Relaxed structures from a DFT study of these cases:
- a Ge dangling bond (backed by two Si and one Ge) with added H near the interface of SiO2 on relaxed Si0.75Ge0.25(001)
- a Ge dangling bond (backed by two Si and one Ge) near the interface of SiO2 on relaxed Si0.75Ge0.25(001)

They can include metastable forms and reference structures, such as a clean host or a free molecule. Learned potentials proposed many of the starting structures, and made any amorphous part.

A periodic cell (Ge24H5O72Si112, charge -1), relaxed in r2SCAN:
213
Lattice="10.9898 0 0 0 10.9898 0 0.0872 0.6446 30.3031" pbc="T T T"
H 2.717 8.334 0.029
O 10.618 5.241 0.123
O 10.909 0.371 0.292
O 5.276 9.118 0.427
O 3.497 10.951 0.374
Ge 6.598 1.205 0.549
Ge 1.716 7.312 0.553
Si 4.682 4.7 0.702
Si 6.558 6.261 0.72
Si 0.949 1.535 0.831
Si 9.859 10.194 0.783
Si 9.492 4.359 0.897
Si 5.76 8.226 1.728
Si 2.728 0.399 1.799
Si 5.578 2.904 1.939
Si 2.866 5.688 1.889
Si 0.097 8.497 1.927
Si 8.198 0.201 2.052
Si 10.816 2.963 2.189
Si 8.193 5.659 2.26
Si 4.202 7.093 3.232
Si 1.53 9.828 3.233
Si 4.138 1.6 3.27
Si 1.434 4.331 3.272
Si 9.676 7.144 3.325
Si 6.931 9.662 3.276
Si 9.522 1.546 3.483
Si 6.912 4.152 3.468
Ge 5.505 0.118 4.614
Si 2.848 8.45 4.626
Ge 0.06 0.137 4.674
Si 2.791 2.962 4.659
Ge 5.484 5.634 4.688
Ge 0.05 5.702 4.678
Si 8.323 8.445 4.729
Si 8.261 2.899 4.875
Ge 1.433 1.578 6.082
Si 4.109 4.285 6.11
Si 9.661 4.314 6.109
Ge 6.93 7.032 6.084
Ge 1.467 7.101 6.072
Si 4.153 9.768 6.06
Si 9.67 9.783 6.119
Ge 6.861 1.503 6.151
Si 5.524 8.43 7.445
Si 2.802 11.119 7.439
Si 5.464 2.921 7.498
Si 11.005 2.941 7.458
Si 2.781 5.663 7.477
Si 8.296 5.655 7.487
Si 0.042 8.43 7.477
Si 8.306 11.139 7.484
Si 4.16 1.474 8.802
Si 9.66 1.555 8.822
Si 1.353 4.323 8.79
Si 6.915 4.267 8.822
Si 4.153 7.062 8.807
Si 9.635 7.068 8.826
Si 1.427 9.787 8.831
Si 6.932 9.761 8.808
H 3.938 4.048 8.91
Si 3.008 3.154 9.955
Ge 0.097 0.227 10.227
Si 8.313 2.929 10.181
Ge 10.967 5.644 10.196
Ge 5.539 5.683 10.193
Si 2.812 8.428 10.188
Si 8.3 8.455 10.179
Ge 5.544 11.122 10.196
Ge 1.579 1.735 11.519
Si 9.655 9.809 11.542
Ge 6.94 1.582 11.608
Si 4.176 4.329 11.618
Si 9.634 4.256 11.618
Ge 1.43 7.02 11.579
Ge 6.932 7.087 11.592
Si 4.16 9.776 11.597
Si 8.283 5.657 12.944
Si 10.977 8.406 12.882
Si 2.842 11.211 12.916
Si 0.073 2.95 12.979
Si 5.551 3.009 12.972
Si 2.783 5.613 13
Si 5.507 8.425 12.985
Si 8.336 11.159 12.963
Si 1.388 9.798 14.121
Si 4.25 1.591 14.294
Si 9.671 1.604 14.315
Si 9.661 6.989 14.281
Si 4.081 7.054 14.316
Si 6.973 9.749 14.287
Si 1.431 4.268 14.427
Si 6.881 4.407 14.364
Si 8.295 3.02 15.626
Si 2.646 8.434 15.558
Si 8.341 8.378 15.646
Ge 0.08 11.144 15.623
Si 2.823 2.83 15.741
Ge 5.679 11.176 15.659
Ge 0.068 5.732 15.808
Ge 5.465 5.813 15.794
Ge 3.749 10.152 16.708
Si 2.009 0.825 16.839
Si 10.123 9.346 16.84
Si 7.11 1.587 16.999
Si 0.884 7.708 16.963
Si 4.197 4.237 17.076
Si 6.89 7.254 17.139
Ge 9.746 4.148 17.173
H 10.753 3.092 17.65
O 8.349 0.974 17.926
O 7.521 6.134 18.136
O 3.269 5.064 18.204
O 6.314 8.403 18.186
H 3.93 9.749 18.162
Si 5.466 2.63 18.263
O 9.731 9.77 18.399
O 1.836 0.679 18.511
O 1.111 7.602 18.621
O 4.34 1.509 18.698
Si 8.731 5.421 18.929
Si 8.838 10.939 19.067
O 0.859 5.114 19.33
Si 2.893 1.508 19.418
O 2.22 2.957 19.418
Si 2.351 4.532 19.427
O 9.75 6.589 19.453
O 6.088 3.142 19.676
Si 0.362 6.618 19.662
Si 6.46 9.066 19.654
O 7.485 10.307 19.698
O 9.72 0.712 20.213
O 5.011 9.596 20.19
O 8.077 4.739 20.26
Si 6.623 4.21 20.739
O 5.533 5.4 20.847
O 6.986 7.989 20.766
O 3.135 1.056 20.942
O 2.958 4.922 20.867
O 3.795 7.382 20.876
O 0.753 6.939 21.195
Si 4.109 5.89 21.409
Si 4.193 8.861 21.387
Si 10.261 11.299 21.687
O 2.867 9.646 21.849
O 9.946 9.723 21.846
O 0.855 0.477 21.971
O 6.773 3.449 22.149
Si 2.44 11.193 22.115
Si 6.734 8.028 22.369
O 5.26 8.679 22.62
Si 0.435 6.653 22.747
O 9.447 1.129 22.815
O 6.861 6.533 22.944
O 4.048 5.859 23.02
O 10.931 5.157 23.127
O 10.115 7.495 23.137
O 7.827 8.92 23.14
Si 9.436 8.935 23.149
O 2.995 0.592 23.581
O 1.75 6.998 23.636
O 5.004 2.228 23.745
Si 6.355 3.091 23.662
Si 9.07 1.838 24.216
Si 3.1 6.331 24.246
O 7.504 2.163 24.285
O 9.924 3.178 24.355
Si 10.044 4.768 24.433
Si 7.043 5.869 24.408
O 6.203 4.484 24.482
O 8.6 5.485 24.549
O 9.902 9.591 24.514
Si 3.94 1.39 24.625
O 2.774 5.036 25.138
O 3.892 7.406 25.157
O 3.019 2.448 25.419
O 9.381 0.927 25.506
O 6.493 6.941 25.502
O 4.66 11.431 25.735
O 10.836 5.172 25.775
Si 10.074 10.501 25.796
O 0.676 10.67 26.008
Si 3.151 3.865 26.17
Si 5.129 7.518 26.205
O 5.233 9.06 26.689
O 4.605 4.057 26.846
Si 4.498 10.467 27.046
O 9.411 9.808 27.1
O 2.914 10.246 27.291
O 2.158 3.885 27.416
Si 10.573 5.12 27.362
Si 1.439 10.854 27.422
O 4.863 6.594 27.505
O 9.076 5.641 27.704
O 1.375 1.421 27.786
O 10.713 3.596 27.945
Si 5.138 5.067 27.991
O 0.666 6.137 28.028
O 6.707 4.704 28.106
Si 1.181 2.94 28.261
O 5.067 11.093 28.443
O 0.623 10.002 28.526
Si 10.054 9.521 28.557
Si 7.946 5.427 28.839
O 10.085 7.972 28.962
O 4.43 4.899 29.434
Si 0.31 6.964 29.384
O 7.372 6.808 29.505
H 7.391 2.374 29.612
O 9.235 10.325 29.688
O 1.549 3.021 29.821
O 8.556 4.472 30.013
Si 5.063 11.222 30.089

A periodic cell (Ge24H5O72Si112, charge -1), relaxed in r2SCAN:
213
Lattice="10.9898 0 0 0 10.9898 0 0.0872 0.6446 30.3031" pbc="T T T"
H 2.721 8.343 0.024
O 10.642 5.227 0.108
O 10.91 0.378 0.299
O 5.284 9.127 0.426
O 3.501 10.959 0.375
Ge 6.6 1.213 0.545
Ge 1.725 7.316 0.548
Si 4.689 4.712 0.712
Si 6.567 6.272 0.727
Si 0.949 1.542 0.837
Si 9.862 10.199 0.789
Si 9.506 4.366 0.892
Si 5.762 8.239 1.732
Si 2.732 0.41 1.799
Si 5.589 2.912 1.941
Si 2.873 5.705 1.897
Si 0.107 8.498 1.922
Si 8.197 0.213 2.052
Si 10.819 2.972 2.197
Si 8.214 5.67 2.252
Si 4.212 7.109 3.24
Si 1.537 9.829 3.223
Si 4.138 1.621 3.271
Si 1.441 4.342 3.275
Si 9.686 7.155 3.329
Si 6.933 9.676 3.281
Si 9.521 1.551 3.487
Si 6.931 4.164 3.459
Ge 5.499 0.13 4.616
Si 2.86 8.476 4.636
Ge 0.063 0.131 4.654
Si 2.788 2.974 4.669
Ge 5.494 5.635 4.68
Ge 0.054 5.708 4.685
Si 8.328 8.456 4.731
Si 8.269 2.916 4.882
Ge 6.87 1.504 6.149
Ge 1.415 1.577 6.061
Si 4.111 4.303 6.116
Si 9.659 4.333 6.13
Ge 6.933 7.043 6.076
Ge 1.451 7.141 6.067
Si 4.155 9.798 6.088
Si 9.675 9.794 6.117
Si 10.995 2.927 7.442
Si 2.816 5.751 7.434
Si 5.546 8.451 7.441
Si 2.8 0.187 7.452
Si 5.496 2.94 7.477
Si 8.304 5.689 7.49
Si 0.034 8.446 7.49
Si 8.31 11.145 7.488
H 2.685 3.149 7.708
Si 1.646 4.102 8.623
Si 4.123 1.591 8.822
Si 9.648 1.575 8.822
Si 6.936 4.275 8.809
Si 9.672 7.047 8.849
Si 4.166 7.101 8.801
Si 1.45 9.794 8.823
Si 6.939 9.773 8.817
Ge 0.101 5.539 10.067
Si 8.318 2.944 10.196
Ge 5.515 5.66 10.165
Si 2.813 8.431 10.202
Si 8.295 8.431 10.171
Ge 0.056 11.177 10.204
Ge 5.539 11.164 10.165
Si 2.834 2.93 10.257
Ge 1.41 6.988 11.539
Ge 6.948 1.581 11.604
Si 4.162 4.3 11.61
Si 9.673 4.297 11.574
Ge 6.918 7.062 11.581
Si 4.18 9.786 11.577
Si 9.636 9.78 11.553
Ge 1.452 1.597 11.652
Si 8.293 5.645 12.925
Si 10.984 8.378 12.869
Si 5.567 3.005 12.968
Si 11.023 2.979 13.007
Si 2.778 5.621 12.98
Si 5.507 8.419 12.973
Si 2.865 11.164 12.958
Si 8.332 11.153 12.963
Si 1.381 9.762 14.133
Si 4.257 1.597 14.298
Si 9.658 1.593 14.326
Si 4.082 7.047 14.306
Si 9.656 6.982 14.272
Si 6.972 9.739 14.283
Si 1.443 4.272 14.425
Si 6.891 4.406 14.358
Si 8.289 3.016 15.632
Si 2.649 8.413 15.568
Si 8.342 8.372 15.643
Ge 0.081 11.134 15.622
Si 2.824 2.827 15.744
Ge 5.681 11.169 15.656
Ge 0.063 5.726 15.804
Ge 5.468 5.807 15.786
Ge 3.748 10.146 16.703
Si 2.008 0.818 16.838
Si 10.122 9.338 16.842
Si 7.108 1.579 17.003
Si 0.881 7.698 16.966
Si 4.199 4.235 17.076
Si 6.889 7.247 17.135
Ge 9.748 4.139 17.173
H 10.754 3.083 17.648
O 8.349 0.968 17.926
O 7.521 6.125 18.129
O 3.269 5.063 18.202
O 6.314 8.395 18.184
H 3.935 9.748 18.157
Si 5.463 2.625 18.265
O 9.729 9.762 18.4
O 1.836 0.672 18.51
O 1.107 7.594 18.624
O 4.337 1.502 18.694
Si 8.729 5.414 18.926
Si 8.836 10.932 19.069
O 0.857 5.106 19.327
Si 2.892 1.503 19.416
O 2.221 2.953 19.409
Si 2.35 4.528 19.423
O 9.746 6.582 19.451
O 6.079 3.138 19.68
Si 0.358 6.609 19.664
Si 6.457 9.059 19.652
O 7.481 10.302 19.696
O 9.716 0.704 20.215
O 5.007 9.589 20.185
O 8.071 4.732 20.256
Si 6.617 4.21 20.738
O 5.529 5.403 20.842
O 6.984 7.984 20.765
O 3.134 1.056 20.941
O 2.956 4.917 20.864
O 3.787 7.38 20.877
O 0.748 6.929 21.196
Si 4.104 5.888 21.407
Si 4.189 8.858 21.386
Si 10.259 11.295 21.69
O 2.866 9.648 21.849
O 9.948 9.72 21.854
O 0.853 0.478 21.968
Si 2.438 11.194 22.115
O 6.765 3.454 22.151
Si 6.732 8.024 22.369
O 5.258 8.677 22.617
Si 0.43 6.643 22.748
O 9.445 1.128 22.817
O 6.856 6.529 22.945
O 4.044 5.854 23.018
O 10.922 5.147 23.126
O 10.111 7.488 23.137
O 7.826 8.916 23.139
Si 9.435 8.929 23.154
O 2.989 0.595 23.582
O 1.745 6.986 23.637
O 4.995 2.231 23.743
Si 6.348 3.092 23.662
Si 9.062 1.833 24.219
Si 3.098 6.326 24.246
O 7.496 2.161 24.281
O 9.917 3.172 24.365
Si 10.037 4.762 24.434
Si 7.038 5.867 24.41
O 6.196 4.484 24.486
O 8.593 5.481 24.55
O 9.899 9.579 24.522
Si 3.936 1.391 24.627
O 2.78 5.032 25.142
O 3.888 7.406 25.152
O 3.019 2.446 25.429
O 9.362 0.915 25.505
O 6.489 6.943 25.501
O 4.662 11.43 25.731
O 10.832 5.174 25.772
Si 10.066 10.496 25.802
O 0.667 10.677 26.012
Si 3.153 3.863 26.179
Si 5.123 7.519 26.204
O 5.224 9.061 26.689
O 4.605 4.053 26.859
Si 4.494 10.471 27.045
O 9.409 9.802 27.108
O 2.909 10.258 27.288
O 2.155 3.89 27.421
Si 10.571 5.132 27.36
Si 1.433 10.863 27.424
O 4.855 6.594 27.502
O 9.075 5.655 27.703
O 1.363 1.429 27.791
O 10.71 3.61 27.948
Si 5.138 5.072 27.997
O 0.668 6.153 28.012
O 6.709 4.715 28.108
Si 1.174 2.948 28.266
O 5.065 11.096 28.441
O 0.622 10.006 28.529
Si 10.053 9.521 28.566
Si 7.947 5.44 28.841
O 10.088 7.975 28.977
O 4.434 4.912 29.444
Si 0.321 6.967 29.38
O 7.371 6.82 29.507
H 7.395 2.384 29.609
O 9.236 10.331 29.694
O 1.544 3.029 29.825
O 8.561 4.484 30.012
Si 5.065 11.23 30.088

A periodic cell (Ge24H5O72Si112, net moment 1 μB), relaxed in r2SCAN:
213
Lattice="10.9898 0 0 0 10.9898 0 0.0872 0.6446 30.3031" pbc="T T T"
H 2.726 8.341 0.035
O 10.623 5.254 0.139
O 10.909 0.374 0.296
O 5.274 9.124 0.432
O 3.501 10.956 0.375
Ge 6.599 1.206 0.542
Ge 1.72 7.316 0.544
Si 4.682 4.7 0.697
Si 6.559 6.261 0.714
Si 0.949 1.54 0.824
Si 9.86 10.194 0.775
Si 9.494 4.364 0.895
Si 5.763 8.226 1.721
Si 2.728 0.404 1.792
Si 5.583 2.904 1.935
Si 2.867 5.693 1.884
Si 0.101 8.497 1.918
Si 8.199 0.203 2.045
Si 10.818 2.966 2.187
Si 8.19 5.661 2.259
Si 4.205 7.091 3.232
Si 1.532 9.828 3.226
Si 4.139 1.605 3.264
Si 1.438 4.333 3.266
Si 9.677 7.147 3.315
Si 6.935 9.662 3.268
Si 9.524 1.546 3.476
Si 6.913 4.153 3.468
Ge 5.5 0.111 4.599
Si 2.852 8.455 4.624
Ge 0.06 0.135 4.664
Si 2.792 2.964 4.658
Ge 5.487 5.636 4.691
Ge 0.045 5.699 4.665
Si 8.327 8.446 4.722
Si 8.27 2.902 4.872
Ge 6.871 1.485 6.125
Ge 1.433 1.577 6.068
Si 4.111 4.283 6.115
Si 9.668 4.319 6.114
Ge 6.935 7.036 6.077
Ge 1.455 7.106 6.052
Si 4.156 9.773 6.066
Si 9.673 9.784 6.111
Si 5.527 8.425 7.441
Si 2.8 11.135 7.437
Si 0.026 2.933 7.454
Si 5.493 2.898 7.47
Si 2.763 5.679 7.459
Si 8.294 5.659 7.484
Si 0.043 8.429 7.47
Si 8.304 11.134 7.477
Si 4.165 1.496 8.807
Si 9.649 1.562 8.809
Si 1.361 4.322 8.793
Si 6.913 4.26 8.812
Si 4.148 7.057 8.8
Si 9.638 7.067 8.819
Si 1.439 9.78 8.817
Si 6.927 9.762 8.803
H 3.745 3.963 9.031
Si 2.912 3.052 10.08
Si 8.31 2.93 10.18
Ge 5.525 5.666 10.186
Ge 10.975 5.653 10.199
Si 2.815 8.426 10.188
Si 8.292 8.447 10.172
Ge 5.553 11.134 10.198
Ge 0.061 11.18 10.191
Ge 1.475 1.629 11.593
Ge 6.948 1.584 11.613
Si 4.171 4.315 11.631
Si 9.629 4.268 11.609
Ge 1.435 7.025 11.582
Ge 6.925 7.078 11.584
Si 4.173 9.771 11.586
Si 9.639 9.792 11.552
Si 8.281 5.661 12.944
Si 10.978 8.402 12.886
Si 2.876 11.194 12.935
Si 0.055 2.981 13
Si 5.565 3.006 12.979
Si 2.784 5.619 13.004
Si 5.511 8.422 12.982
Si 8.336 11.158 12.968
Si 1.382 9.799 14.126
Si 4.262 1.599 14.306
Si 9.669 1.598 14.324
Si 9.661 6.989 14.285
Si 4.088 7.055 14.318
Si 6.974 9.746 14.29
Si 1.442 4.276 14.44
Si 6.886 4.413 14.37
Si 8.302 3.026 15.632
Si 2.65 8.436 15.558
Si 8.342 8.378 15.648
Ge 0.085 11.146 15.631
Si 2.83 2.831 15.75
Ge 5.684 11.174 15.664
Ge 0.065 5.731 15.816
Ge 5.47 5.816 15.799
Ge 3.754 10.151 16.712
Si 2.015 0.825 16.846
Si 10.122 9.347 16.845
Si 7.117 1.587 17.003
Si 0.884 7.71 16.965
Si 4.204 4.241 17.084
Si 6.894 7.255 17.145
Ge 9.753 4.145 17.187
H 10.765 3.085 17.64
O 8.36 0.97 17.914
O 7.53 6.125 18.123
O 3.271 5.076 18.195
O 6.319 8.403 18.186
H 3.939 9.742 18.162
Si 5.472 2.63 18.272
O 9.733 9.771 18.399
O 1.844 0.679 18.511
O 1.115 7.605 18.616
O 4.344 1.508 18.693
Si 8.734 5.425 18.938
Si 8.84 10.942 19.07
O 0.862 5.119 19.316
Si 2.899 1.513 19.421
O 2.229 2.963 19.391
Si 2.355 4.539 19.421
O 9.755 6.596 19.442
O 6.101 3.143 19.676
Si 0.367 6.621 19.663
Si 6.461 9.069 19.658
O 7.481 10.315 19.686
O 9.721 0.718 20.209
O 5.008 9.595 20.181
O 8.079 4.745 20.265
Si 6.624 4.216 20.745
O 5.533 5.404 20.835
O 6.992 7.994 20.766
O 3.137 1.07 20.944
O 2.962 4.922 20.859
O 3.793 7.385 20.874
O 0.759 6.937 21.192
Si 4.11 5.893 21.407
Si 4.192 8.864 21.385
Si 10.262 11.305 21.688
O 2.868 9.655 21.839
O 9.942 9.73 21.841
O 0.856 0.484 21.961
Si 2.44 11.2 22.114
O 6.767 3.455 22.153
Si 6.736 8.032 22.372
O 5.261 8.685 22.614
Si 0.439 6.654 22.747
O 9.449 1.138 22.812
O 6.857 6.535 22.943
O 4.049 5.856 23.016
O 10.935 5.158 23.126
O 10.118 7.499 23.127
O 7.83 8.921 23.142
Si 9.439 8.938 23.147
O 2.993 0.595 23.58
O 1.755 7 23.633
O 5 2.234 23.749
Si 6.353 3.094 23.668
Si 9.07 1.841 24.216
Si 3.104 6.331 24.244
O 7.503 2.164 24.284
O 9.923 3.182 24.358
Si 10.046 4.771 24.431
Si 7.047 5.873 24.408
O 6.207 4.488 24.488
O 8.604 5.493 24.545
O 9.914 9.593 24.508
Si 3.937 1.392 24.626
O 2.777 5.037 25.137
O 3.898 7.405 25.154
O 3.014 2.446 25.423
O 9.38 0.926 25.503
O 6.499 6.946 25.504
O 4.657 11.43 25.734
O 10.838 5.176 25.774
Si 10.078 10.503 25.792
O 0.678 10.677 26.013
Si 3.151 3.864 26.168
Si 5.133 7.519 26.204
O 5.233 9.059 26.692
O 4.604 4.052 26.848
Si 4.498 10.466 27.043
O 9.414 9.806 27.096
O 2.915 10.246 27.3
O 2.157 3.89 27.415
Si 10.573 5.12 27.358
Si 1.441 10.856 27.425
O 4.867 6.593 27.504
O 9.077 5.643 27.704
O 1.379 1.421 27.8
O 10.711 3.597 27.945
Si 5.138 5.065 27.987
O 0.664 6.134 28.033
O 6.706 4.7 28.113
Si 1.181 2.943 28.258
O 5.07 11.094 28.441
O 0.622 10.003 28.531
Si 10.053 9.521 28.552
Si 7.947 5.426 28.835
O 10.083 7.975 28.969
O 4.43 4.9 29.435
Si 0.307 6.966 29.382
O 7.375 6.808 29.506
H 7.4 2.384 29.614
O 9.234 10.326 29.685
O 1.546 3.031 29.822
O 8.561 4.476 30.014
Si 5.063 11.224 30.082

A periodic cell (Ge24H5O72Si112, net moment 1 μB), relaxed in r2SCAN:
213
Lattice="10.9898 0 0 0 10.9898 0 0.0872 0.6446 30.3031" pbc="T T T"
H 2.713 8.327 0.027
O 10.609 5.242 0.128
O 10.894 0.362 0.281
O 5.265 9.11 0.417
O 3.485 10.938 0.368
Ge 6.583 1.195 0.532
Ge 1.706 7.303 0.532
Si 4.664 4.683 0.676
Si 6.544 6.244 0.697
Si 0.932 1.524 0.817
Si 9.844 10.181 0.758
Si 9.482 4.35 0.884
Si 5.75 8.21 1.705
Si 2.71 0.385 1.784
Si 5.559 2.891 1.917
Si 2.851 5.671 1.863
Si 0.083 8.483 1.902
Si 8.182 0.188 2.028
Si 10.799 2.95 2.179
Si 8.175 5.647 2.244
Si 4.188 7.071 3.204
Si 1.512 9.808 3.213
Si 4.121 1.59 3.25
Si 1.423 4.316 3.251
Si 9.661 7.135 3.301
Si 6.921 9.648 3.255
Si 6.888 4.139 3.442
Si 9.499 1.529 3.463
Ge 0.042 0.122 4.646
Si 2.776 2.95 4.642
Ge 0.025 5.679 4.647
Si 2.835 8.422 4.596
Ge 5.479 11.083 4.582
Ge 5.481 5.633 4.665
Si 8.316 8.438 4.71
Si 8.23 2.887 4.847
Ge 1.414 1.563 6.049
Ge 1.439 7.08 6.039
Si 4.136 9.735 6.029
Ge 6.842 1.472 6.117
Si 4.107 4.281 6.081
Si 9.627 4.3 6.076
Ge 6.925 7.03 6.067
Si 9.661 9.775 6.102
Si 10.982 2.929 7.411
Si 2.781 5.669 7.44
Si 5.52 8.423 7.427
Si 2.789 11.103 7.39
Si 5.479 2.918 7.452
Si 8.288 5.652 7.467
Si 0.037 8.416 7.46
Si 8.29 11.132 7.47
Si 4.129 1.484 8.735
Si 1.354 4.298 8.726
Si 9.641 1.56 8.799
Si 6.913 4.254 8.801
Si 4.141 7.06 8.789
Si 9.639 7.053 8.813
Si 1.433 9.771 8.805
Si 6.912 9.768 8.801
Si 2.545 2.7 9.884
Si 8.312 2.933 10.177
Ge 11.007 5.64 10.184
Ge 5.561 5.704 10.156
Si 2.817 8.431 10.183
Si 8.287 8.444 10.165
Ge 11.013 11.142 10.184
Ge 5.535 11.171 10.186
H 3.519 3.571 10.883
Ge 1.409 1.563 11.616
Ge 6.952 1.594 11.614
Si 9.643 4.272 11.6
Ge 1.444 7.029 11.578
Ge 6.938 7.091 11.593
Si 4.174 9.786 11.577
Si 9.624 9.773 11.559
Si 4.388 4.535 11.846
Si 8.3 5.666 12.945
Si 10.989 8.403 12.893
Si 2.875 11.195 12.94
Si 0.057 2.986 13.005
Si 5.642 3.021 13.046
Si 5.515 8.44 12.981
Si 8.341 11.166 12.972
Si 2.788 5.681 13.056
Si 1.398 9.798 14.142
Si 4.262 1.618 14.303
Si 9.676 1.61 14.336
Si 9.674 6.993 14.293
Si 6.979 9.758 14.293
Si 1.451 4.283 14.445
Si 6.943 4.43 14.418
Si 4.101 7.1 14.356
Si 2.665 8.467 15.599
Ge 0.093 11.153 15.634
Si 8.344 3.042 15.675
Si 8.35 8.387 15.65
Ge 5.69 11.193 15.662
Si 2.839 2.848 15.756
Ge 0.078 5.74 15.831
Ge 5.487 5.831 15.811
Ge 3.764 10.19 16.733
Si 10.128 9.355 16.849
Si 2.017 0.849 16.852
Si 7.123 1.6 17.008
Si 0.894 7.726 16.98
Si 4.215 4.256 17.092
Ge 9.793 4.151 17.229
Si 6.91 7.264 17.156
H 10.815 3.104 17.688
O 8.358 0.968 17.917
O 7.554 6.134 18.129
O 3.277 5.086 18.202
O 6.33 8.41 18.195
H 3.958 9.793 18.184
Si 5.479 2.643 18.279
O 9.734 9.773 18.403
O 1.841 0.698 18.516
O 1.121 7.629 18.631
O 4.343 1.532 18.709
Si 8.752 5.44 18.96
Si 8.843 10.945 19.075
O 0.87 5.143 19.325
Si 2.894 1.53 19.429
O 2.22 2.978 19.398
Si 2.358 4.553 19.428
O 9.764 6.617 19.468
O 6.125 3.154 19.675
Si 0.377 6.643 19.678
Si 6.467 9.075 19.668
O 7.487 10.32 19.701
O 9.728 0.725 20.207
O 5.014 9.602 20.188
O 8.088 4.763 20.283
Si 6.634 4.223 20.755
O 5.537 5.405 20.846
O 6.994 7.998 20.774
O 2.967 4.927 20.867
O 3.802 7.388 20.873
O 3.128 1.079 20.95
O 0.777 6.955 21.205
Si 4.115 5.899 21.414
Si 4.194 8.868 21.387
Si 10.258 11.303 21.686
O 2.865 9.656 21.831
O 9.934 9.727 21.828
O 0.851 0.479 21.969
Si 2.436 11.199 22.116
O 6.772 3.453 22.158
Si 6.734 8.037 22.38
O 5.26 8.691 22.62
O 9.437 1.13 22.808
Si 0.441 6.662 22.755
O 6.854 6.539 22.947
O 4.047 5.866 23.023
O 10.938 5.163 23.122
O 10.112 7.5 23.124
Si 9.438 8.941 23.14
O 7.829 8.927 23.15
O 2.994 0.587 23.58
O 1.75 7.008 23.649
Si 6.352 3.092 23.672
O 4.995 2.237 23.752
Si 9.064 1.838 24.212
O 7.497 2.157 24.289
O 9.916 3.181 24.338
Si 3.099 6.334 24.252
Si 10.045 4.768 24.422
Si 7.048 5.873 24.41
O 6.209 4.488 24.488
O 8.606 5.495 24.542
O 9.929 9.605 24.491
Si 3.933 1.389 24.625
O 2.768 5.033 25.134
O 3.896 7.403 25.164
O 3.002 2.44 25.417
O 9.384 0.929 25.5
O 6.501 6.944 25.507
O 4.652 11.426 25.733
O 10.839 5.161 25.767
Si 10.083 10.505 25.783
O 0.682 10.679 26.009
Si 3.142 3.858 26.162
Si 5.135 7.516 26.209
O 5.237 9.056 26.695
O 4.601 4.047 26.828
Si 4.494 10.46 27.039
O 9.415 9.796 27.077
O 2.913 10.229 27.297
O 2.158 3.881 27.417
Si 10.57 5.103 27.351
Si 1.442 10.846 27.424
O 4.869 6.585 27.506
O 9.073 5.624 27.693
O 1.39 1.41 27.806
O 10.711 3.58 27.935
Si 5.134 5.052 27.974
O 0.659 6.119 28.026
O 6.701 4.683 28.1
Si 1.181 2.932 28.257
O 5.061 11.093 28.436
Si 10.047 9.509 28.536
O 0.616 9.991 28.523
Si 7.941 5.409 28.823
O 10.074 7.962 28.951
O 4.418 4.877 29.416
Si 0.296 6.953 29.371
O 7.367 6.791 29.492
H 7.378 2.369 29.599
O 9.222 10.313 29.666
O 1.536 3.025 29.823
O 8.552 4.459 30.003
Si 5.05 11.214 30.076
